Relaxed point defects in LiFeO2 (P41212)

Each is one defect in a periodic cell, named by the atoms that it adds and removes. Nearby atoms may have rearranged, and its site needn't be the most stable one. Unless it was free, the lattice is the bulk crystal's, which may come from another functional.

One O vacancy (Fe32Li32O63), relaxed in r2SCAN+U:
127
Lattice="0 -10.7507 6.3796 -10.7507 -10.7507 12.7591 -10.7507 10.7507 -12.7591" pbc="T T T"
Li -9.773 6.359 -9.568
Li -11.744 4.392 -6.391
O -15.08 4.424 -6.32
O -9.705 4.426 -6.325
O -9.129 1.746 -4.873
O -14.476 1.736 -4.846
Li -12.455 1.707 -4.793
Li -7.082 1.706 -4.801
Fe -14.367 3.61 -4.792
Fe -8.995 3.622 -4.801
O -12.493 3.751 -4.728
O -7.127 3.757 -4.728
O -9.799 -1.03 -3.269
Li -9.821 0.918 -3.349
Fe -11.683 -0.926 -3.192
Fe -6.315 -0.922 -3.198
O -6.476 0.937 -3.169
Li -15.149 0.984 -3.195
O -17.178 0.952 -3.124
O -11.772 0.958 -3.132
O -12.404 -1.747 -1.684
O -7.011 -1.743 -1.669
Fe -12.526 -3.619 -1.606
Fe -7.138 -3.61 -1.598
Li -14.441 -1.707 -1.604
Li -9.046 -1.713 -1.61
O -14.397 -3.751 -1.536
O -9.01 -3.755 -1.541
O -17.073 -4.299 -0.075
O -11.707 -4.316 -0.078
O -6.325 -4.321 -0.072
Fe -15.202 -4.452 -0.004
Fe -9.833 -4.449 -0.015
Li -17.118 -0.981 -0.012
Li -11.766 -1.017 -0.028
O -9.717 -1.031 0.024
Li -6.383 -0.969 -0.004
Li -1 -0.984 -0.01
O -20.449 -0.952 0.054
O -4.307 -0.966 0.063
O -15.077 -0.949 0.057
O -9.118 -3.661 1.521
O -19.88 -3.623 1.539
O -14.497 -3.636 1.52
O -3.746 -3.645 1.526
Li -17.825 -3.667 1.594
Li -12.462 -3.67 1.584
Li -7.077 -3.672 1.584
Li -1.72 -3.675 1.595
Fe -19.734 -1.756 1.584
Fe -14.374 -1.761 1.588
Fe -8.994 -1.785 1.571
Fe -3.617 -1.772 1.594
O -17.868 -1.636 1.646
O -12.501 -1.633 1.654
O -7.123 -1.641 1.655
O -1.742 -1.628 1.661
O -15.167 -6.425 3.117
O -9.816 -6.442 3.116
O -4.447 -6.443 3.126
Fe -17.039 -6.282 3.19
Fe -11.693 -6.296 3.184
Fe -6.317 -6.285 3.18
Li -15.139 -4.38 3.183
Li -9.799 -4.363 3.167
O -6.43 -4.413 3.246
Li -4.396 -4.394 3.184
O -1.067 -4.429 3.248
O -17.17 -4.411 3.254
O -11.815 -4.422 3.25
O -17.757 -7.105 4.708
O -12.391 -7.108 4.712
O -1.639 -7.115 4.709
O -7.109 -7.023 4.72
O -19.761 -9.112 4.845
O -14.394 -9.119 4.838
Fe -17.888 -8.978 4.773
Fe -12.518 -8.985 4.776
Fe -1.767 -8.989 4.774
Fe -6.834 -8.882 4.794
Li -19.799 -7.068 4.771
Li -14.429 -7.079 4.78
Li -3.676 -7.085 4.782
Li -8.945 -6.634 4.776
O -3.635 -9.137 4.851
O -17.078 -9.69 6.298
O -11.76 -9.708 6.303
O -0.95 -9.694 6.303
Fe -20.582 -9.829 6.355
Fe -15.205 -9.826 6.366
Fe -4.44 -9.844 6.394
O -6.311 -9.726 6.377
Li -17.115 -6.355 6.37
Li -11.748 -6.361 6.377
O -15.074 -6.323 6.443
Li -6.367 -6.32 6.377
O -9.716 -6.287 6.455
Fe -9.938 -9.937 6.672
O -14.514 -9.009 7.901
Li -12.495 -9.056 7.966
O -9.043 -8.957 7.962
Li -7.07 -9.025 7.976
Fe -14.377 -7.138 7.974
Fe -8.968 -7.099 7.971
O -12.504 -7.006 8.039
O -7.096 -6.952 8.03
O -15.188 -11.804 9.492
O -9.804 -11.821 9.486
O -4.44 -11.813 9.495
Fe -11.676 -11.669 9.549
Fe -6.313 -11.671 9.555
Li -15.154 -9.773 9.556
O -11.804 -9.796 9.624
Li -9.752 -9.752 9.574
O -12.384 -12.481 11.08
Li -9.055 -12.455 11.147
O -7.027 -12.485 11.084
O -14.395 -14.489 11.225
O -9.01 -14.547 11.226
Fe -12.527 -14.35 11.152
Fe -7.137 -14.355 11.155
Li -14.434 -12.446 11.152
O -11.725 -15.049 12.689
Fe -15.204 -15.2 12.753
Fe -9.86 -15.165 12.778
O -9.805 -17.164 15.879
Fe -11.678 -17.053 15.941
